Relaxed structures: amorphous Nb72Ta28 oxide

A learned potential made each cell by melting and quenching, and DFT then relaxed it at 0 K.

A cell of the glass, with its volume free (Nb20O70Ta8), relaxed in r2SCAN+rVV10:
98
Lattice="11.3791 0 0 0 11.3791 0 0 0 11.3791" pbc="T T T"
Ta 8.235 10.073 0.192
O 5.467 2.234 0.33
O 6.007 7.566 0.285
O 9.173 0.316 0.47
Nb 8.886 4.654 0.486
O 3.724 8.14 0.541
O 7.113 4.337 0.684
O 9.757 3.024 0.813
Nb 4.642 6.281 0.801
Nb 4.99 0.507 0.925
O 6.665 11.185 0.897
O 1.185 9.439 0.964
O 2.857 0.262 1.059
O 2.758 5.735 1.135
Nb 1.396 4.501 1.225
O 1.99 2.778 1.304
O 11.365 7.053 1.336
Nb 2.992 9.575 1.606
O 8.141 9.148 1.751
Ta 9.414 1.494 2.014
Nb 6.011 3.236 1.984
O 9.287 5.593 1.991
O 11.318 1.076 2.109
O 5.234 5.098 2.075
O 7.556 2.246 2.233
Ta 1.759 1.077 2.428
O 4.541 1.889 2.453
O 4.623 10.546 2.55
O 0.458 4.81 2.749
O 2.867 8.365 2.96
Nb 10.755 6.518 3.162
O 9.004 11.303 3.157
O 1.93 10.703 3.272
O 9.565 7.945 3.546
O 9.769 2.647 3.602
Nb 8.554 9.569 3.687
O 2.322 2.178 3.859
O 5.655 3.519 3.962
O 0.773 7.43 4.054
O 6.754 9.441 4.108
O 5.962 0.995 4.344
Ta 5.294 10.677 4.442
Nb 4.153 2.079 4.498
Nb 1.806 8.962 4.624
O 10.217 5.373 4.707
O 3.821 9.432 5.017
Nb 9.716 3.642 5.133
O 7.859 3.792 5.22
O 3.759 0.459 5.251
O 0.328 9.871 5.262
O 6.321 5.992 5.536
O 9.128 9.833 5.493
O 11.194 2.595 5.897
O 4.277 3.255 5.947
Nb 6.056 4.119 5.853
O 2.189 8.315 6.379
O 5.672 10.483 6.405
Ta 10.438 9.954 6.85
O 7.77 0.633 6.98
O 4.532 7.53 7.01
Nb 4.056 9.347 6.995
O 7.201 8.605 7.051
Nb 6.49 6.967 7.205
O 11.352 0.154 7.328
O 9.361 3.322 7.301
O 6.618 3.063 7.366
O 5.188 5.13 7.562
O 8.103 5.952 7.604
O 11.232 8.407 7.553
Nb 10.997 2.007 7.685
Nb 7.127 10.496 7.94
O 2.169 6.331 8.024
O 2.655 9.958 8.048
O 10.946 5.321 8.105
O 8.991 10.054 8.161
Ta 7.803 2.008 8.414
Nb 1.57 8.302 8.448
Nb 9.184 4.939 8.647
O 5.26 9.721 8.577
O 0.771 3.062 8.663
Ta 4.05 6.016 8.734
O 9.629 1.448 8.859
O 5.871 7.104 9.057
Nb 1.137 4.973 9.209
O 6.879 0.618 9.286
O 2.928 4.468 9.319
O 3.54 7.885 9.429
O 8.238 3.564 9.623
O 0.913 9.405 9.789
O 0.857 6.966 9.976
O 7.076 9.488 10.139
Ta 5.156 8.721 10.331
O 9.325 5.793 10.351
O 4.678 5.483 10.561
O 0.441 4.599 10.953
O 9.822 9.009 11.04
O 4.502 10.368 11.119
Nb 0.14 8.298 11.265

A cell of the glass, with its volume free (Nb20O70Ta8), relaxed in r2SCAN+rVV10:
98
Lattice="11.1013 0 0 0 11.1013 0 0 0 11.1013" pbc="T T T"
Ta 7.426 2.854 0.133
Nb 10.814 8.626 0.139
O 4.281 9.632 0.066
Ta 5.896 10.732 0.214
O 0.168 6.898 0.362
O 1.474 9.404 0.428
O 7.151 4.785 0.74
O 6.309 7.503 1.04
O 9.172 9 1.018
Ta 1.072 5.223 1.102
O 2.42 0.887 1.168
O 8.71 6.663 1.433
O 8.843 3.038 1.542
Nb 5.522 5.854 1.637
O 1.898 3.649 1.743
O 6.173 2.527 1.773
O 11.026 1.223 1.989
O 6.008 10.689 2.023
Nb 8.473 4.935 2.326
O 10.623 5.03 2.277
O 2.013 6.524 2.274
O 4.291 4.554 2.364
O 0.029 8.51 2.534
Ta 1.747 1.92 2.64
O 8.419 0.55 2.995
Nb 9.673 1.904 3.038
O 4.807 7.085 3.041
Nb 9.246 7.96 3.024
O 6.672 4.973 3.088
Nb 5.199 3.136 3.21
O 7.696 8.902 3.16
O 3.58 2.236 3.302
Ta 1.53 7.786 3.604
O 0.363 2.907 3.724
O 2.997 9.104 3.74
O 8.906 6.209 3.808
O 9.075 3.701 3.862
Nb 6.893 10.612 3.862
O 1.734 0.482 3.966
O 6.055 1.233 4.337
O 0.293 6.535 4.328
Nb 10.813 4.697 4.372
Nb 4.459 7.923 4.634
O 5.539 9.486 4.65
O 9.645 8.594 4.796
O 9.836 1.401 5.026
O 5.546 3.578 5.137
O 2.754 7.044 5.211
O 0.991 9.061 5.253
O 1.375 4.418 5.441
Ta 2.423 10.647 5.432
O 7.903 10.595 5.467
O 3.889 0.738 5.703
O 5.429 6.594 5.7
O 10.11 4.81 6.093
Ta 5.454 1.762 6.206
Ta 10.545 8.549 6.418
O 3.454 9.118 6.417
Nb 8.954 0.8 6.463
O 7.366 1.785 6.675
Nb 5.836 5.044 6.701
O 1.351 0.266 6.773
O 0.479 6.925 6.93
Nb 0.735 4.883 7.111
O 9.993 10.238 7.139
O 9.027 7.586 7.21
O 7.577 5.181 7.289
Nb 2.341 7.779 7.27
O 4.966 3.291 7.361
O 2.424 5.69 7.68
O 1.018 9.037 7.85
O 5.166 0.962 7.958
O 10.047 1.401 7.98
O 0.839 3.316 8.11
O 5.09 5.655 8.228
Nb 8.779 6.276 8.467
Nb 0.353 11.084 8.505
O 10.202 5.107 8.665
O 3.273 7.608 8.905
Nb 4.633 2.342 9.213
O 2.234 11.002 9.244
O 3.372 3.684 9.38
Nb 3.536 5.718 9.502
Nb 10.663 2.983 9.55
O 7.295 6.541 9.673
O 10.706 9.939 9.768
O 8.768 3.052 9.916
O 6.043 3.253 9.923
O 9.464 7.646 9.895
O 0.341 1.372 10.002
O 7.004 9.449 10.433
O 4.531 0.968 10.613
O 2.064 5.617 10.585
O 7.209 1.001 10.955
O 0.059 3.995 10.963
O 4.668 5.747 11.036
Nb 7.779 7.819 11.007
Nb 2.731 10.664 10.992

A cell of the glass, with its volume free (Nb20O70Ta8), relaxed in r2SCAN+rVV10:
98
Lattice="11.4542 0 0 0 11.4542 0 0 0 11.4542" pbc="T T T"
O 2.201 2.624 0.021
O 5.981 2.812 0.069
O 11.065 3.76 0.111
O 7.028 8.647 0.237
Nb 4.081 3.133 0.267
Nb 9.472 4.732 0.532
O 9.094 0.695 0.648
O 8.386 3.309 0.66
O 3.2 10.224 0.697
O 8.667 6.558 0.913
Nb 0.661 2.59 1.185
O 11.374 10.337 1.191
O 3.501 4.665 1.265
O 5.982 5.972 1.32
O 1.726 0.798 1.61
Ta 4.131 6.416 1.572
Nb 7.252 7.33 1.782
O 7.087 1.205 2.018
O 5.144 8.23 1.969
O 4.351 2.277 2.142
O 2.703 7.617 2.238
O 10.887 1.445 2.254
O 10.123 4.888 2.323
Nb 3.824 9.542 2.405
O 0.986 3.649 2.591
Nb 8.953 0.933 2.737
O 7.828 8.982 2.826
O 4.996 10.927 2.778
O 1.92 10.005 3.008
Ta 0.575 11.26 3.001
O 9.925 10.81 3.11
Ta 5.404 1.323 3.267
O 7.634 6.439 3.44
O 4.184 6.05 3.542
O 1.028 6.155 3.697
O 9.16 2.428 3.86
Nb 11.203 4.923 3.904
O 1.629 1.196 3.986
O 6.457 2.646 4.186
O 7.889 0.07 4.271
Nb 2.573 7.4 4.278
O 3.762 8.802 4.291
Nb 8.577 9.623 4.37
O 3.35 3.73 4.471
O 10.25 8.7 4.462
O 4.512 1.111 4.914
O 9.881 5.812 4.894
O 0.133 10.975 4.911
Ta 2.022 2.585 5.095
O 0.468 3.664 5.234
Nb 4.43 5.168 5.292
Nb 8.004 6.307 5.316
O 1.233 8.175 5.331
Nb 7.939 2.516 5.391
O 7.771 8.236 5.387
O 6.096 5.972 5.555
O 8.001 4.246 5.761
O 3.098 6.313 5.843
Nb 11.365 9.422 5.867
O 4.824 3.808 6.623
O 9.516 9.983 6.565
O 9.232 1.758 6.659
O 2.706 1.963 6.71
O 6.744 1.457 6.76
Ta 4.61 1.281 6.904
O 1.471 10.278 7.025
O 8.431 6.371 7.256
O 4.439 11.106 7.452
O 11.193 8.599 7.772
Ta 8.268 0.915 8.051
O 4.431 5.936 8.191
O 7.618 10.596 8.324
Ta 5.204 4.113 8.513
Nb 9.63 9.627 8.522
O 4.972 2.237 8.586
O 7.017 4.441 8.616
Nb 1.479 9.509 8.64
O 9.941 0.113 8.676
O 2.757 8.145 8.798
Nb 7.951 6.191 9.029
O 8.346 8.235 9.086
Nb 4.438 7.355 9.441
O 5.394 9.006 9.372
O 7.998 1.9 9.628
O 2.229 10.891 9.654
O 6.325 6.651 9.813
O 11.298 9.726 9.852
O 9.248 5.421 10.127
O 4.224 4.203 10.18
Nb 7.007 9.651 10.196
O 8.962 10.1 10.488
O 0.367 0.927 10.907
O 6.588 11.376 10.924
O 4.087 1.176 11.06
O 3.859 6.987 11.154
Nb 10.578 11.039 11.193
Nb 2.503 0.339 11.316
Ta 7.371 1.585 11.44

A cell of the glass, with its volume free (Nb20O70Ta8), relaxed in r2SCAN+rVV10:
98
Lattice="11.7733 0 0 0 11.7733 0 0 0 11.7733" pbc="T T T"
Nb 2.938 0.681 0.504
Nb 7.155 3.463 0.512
O 10.982 4.303 0.633
Ta 2.787 6.737 0.624
Nb 4.79 9.797 0.656
Nb 9.871 8.559 0.804
O 2.644 4.813 1.134
O 3.173 8.818 1.057
O 6.234 2.001 1.326
O 8.704 2.689 1.394
O 7.227 5.04 1.446
Ta 6.389 6.806 1.422
O 8.247 7.656 1.382
O 4.854 11.504 1.407
O 4.535 6.461 1.511
Ta 10.54 2.529 1.61
O 11.508 9.611 1.578
O 2.098 11.091 1.597
O 5.886 8.759 1.661
O 3.333 2.058 1.818
O 1.465 7.463 1.871
O 0.714 2.584 2.153
Ta 1.614 9.364 2.29
O 10.546 0.728 2.436
Nb 2.193 3.588 2.464
O 9.327 9.474 2.671
Nb 5.579 1.052 2.825
O 10.1 6.811 3.046
O 0.982 5.067 3.207
Nb 10.648 10.809 3.154
O 10.311 3.735 3.278
O 6.89 6.815 3.371
O 7.039 0.211 3.487
Nb 8.376 7.873 3.575
Nb 11.041 5.352 3.757
O 2.775 9.293 3.798
O 0.516 10.348 3.824
O 4.137 0.206 3.869
O 5.415 2.578 3.947
O 2.86 3.48 4.248
O 7.18 9.42 4.172
O 9.538 11.144 4.715
Nb 3.179 10.812 4.947
Nb 7.719 10.869 5.122
Nb 4.42 3.412 5.322
O 5.109 5.123 5.263
O 8.89 7.683 5.3
O 11.116 5.703 5.605
O 1.923 0.151 5.932
O 6.672 0.422 6.08
O 4.342 10.254 6.087
O 6.151 3.302 6.479
O 6.719 6.798 6.496
O 4.13 1.796 6.637
O 7.968 9.793 6.711
O 1.478 2.993 6.993
O 3.777 4.508 7.187
Ta 5.886 5.21 7.156
Nb 8.04 7.961 7.21
O 9.873 4.076 7.281
Nb 6.013 1.533 7.421
Ta 2.107 1.22 7.497
Nb 10.784 5.64 7.515
O 9.725 7.204 7.738
O 7.813 2.009 8.038
O 0.863 5.61 7.995
O 7.488 4.813 8.098
Nb 2.245 4.263 8.272
O 3.018 11.524 8.419
O 0.587 0.883 8.6
O 5.69 0.156 8.73
O 5.182 6.166 8.662
O 4.409 8.993 8.685
Nb 8.696 3.432 8.797
O 7.117 8.09 8.8
O 5.53 2.958 8.894
O 2.831 2.419 8.97
O 10.184 2.348 9.28
Ta 4.376 10.717 9.371
O 10.312 5.244 9.508
Nb 5.395 7.641 9.789
O 3.209 4.678 9.868
O 0.68 3.744 9.992
Ta 0.08 1.996 10.087
Nb 4.35 3.157 10.24
O 8.023 3.535 10.601
O 5.666 9.652 10.764
O 3.812 7.364 10.868
Nb 11.419 5.459 11.042
O 4.261 1.467 11.066
O 1.347 6.259 11.144
O 3.436 10.818 11.067
O 1.555 1.273 11.284
O 6.393 6.991 11.274
O 9.356 9.648 11.371
O 5.43 3.985 11.524
O 10.872 1.706 11.709
O 10.629 7.055 11.659

A cell of the glass, with its volume free (Nb20O70Ta8), relaxed in r2SCAN+rVV10:
98
Lattice="11.6711 0 0 0 11.6711 0 0 0 11.6711" pbc="T T T"
Nb 9.765 2.304 0.212
O 6.81 10.19 0.191
Nb 8.659 9.457 0.308
O 10.187 4.063 0.527
O 1.526 10.419 0.713
Ta 9.869 5.966 0.901
O 8.703 7.532 1.006
O 10.503 9.432 1.043
Nb 11.432 11.048 0.971
O 11.134 1.393 1.096
Nb 4.126 7.332 1.489
Ta 3.464 1.184 1.651
O 11.382 6.582 1.68
O 6.053 6.688 1.659
O 8.639 2.249 1.843
O 3.973 2.942 1.892
O 4.759 9.151 1.898
O 5.039 0.203 1.96
O 2.248 7.615 2.003
O 8.462 5.46 2.231
O 7.574 9.116 2.321
O 3.865 5.604 2.583
Nb 6.023 10.339 2.59
Nb 7.488 7.189 2.696
O 6.421 3.797 2.759
O 11.588 11.149 2.831
O 2.132 0.879 2.879
O 7.728 11.552 3.016
Nb 8.26 3.404 3.19
Nb 0.808 7.359 3.17
Nb 4.658 4.158 3.284
O 9.945 4.17 3.804
O 5.887 7.687 3.945
O 10.777 8.085 3.851
Nb 0.406 0.973 4.003
O 0.885 5.757 4.015
O 0.648 2.844 4.093
O 1.676 8.64 4.384
O 5.683 10.394 4.374
O 8.033 2.212 4.528
O 8.267 7.148 4.496
Nb 8.49 0.133 4.641
O 3.549 3.195 4.569
O 10.299 0.815 4.657
O 5.537 5.038 4.859
O 8.997 9.955 4.985
Nb 11.211 4.666 5.113
O 3.435 6.748 5.358
Ta 5.266 6.783 5.43
Nb 9.694 8.218 5.371
O 1.416 0.903 5.561
Nb 2.121 2.771 5.669
O 10.511 6.14 5.832
Ta 2.637 8.512 5.975
O 7.237 0.087 6.063
O 1.182 4.225 6.235
O 4.531 8.931 6.194
O 4.377 0.247 6.265
O 10.392 3.283 6.3
Ta 5.8 10.497 6.397
O 11.072 8.881 6.473
O 1.853 9.965 6.927
O 7.057 9.226 6.994
O 5.998 6.685 7.219
O 2.988 2.425 7.311
O 1.758 7.488 7.262
O 8.972 7.527 7.434
O 10.591 0.936 7.9
Ta 4.129 1.036 7.937
Nb 9.962 2.758 8.009
Nb 0.593 8.906 8.014
O 8.163 2.59 8.114
Nb 7.154 7.696 8.264
O 5.397 10.985 8.332
O 5.554 2.127 8.502
O 10.295 4.571 8.637
O 11.392 7.331 8.745
O 10.735 10.038 8.798
Nb 9.842 6.352 8.884
O 2.852 0.267 9.074
O 8.235 0.094 9.243
O 7.909 6.34 9.329
O 6.145 8.712 9.51
Nb 10.215 11.604 9.5
Ta 7.125 1.587 9.562
O 1.553 9.467 9.603
O 10.297 2.095 10.046
O 8.742 8.894 10.337
Nb 5.631 10.363 10.327
O 5.827 0.58 10.56
Ta 2.132 10.963 10.593
O 0.266 11.634 10.561
O 10.097 6.351 10.771
O 3.932 10.118 10.898
O 7.885 2.464 10.983
O 3.986 7.12 11.477
O 9.563 11.391 11.518
O 2.81 0.952 11.63
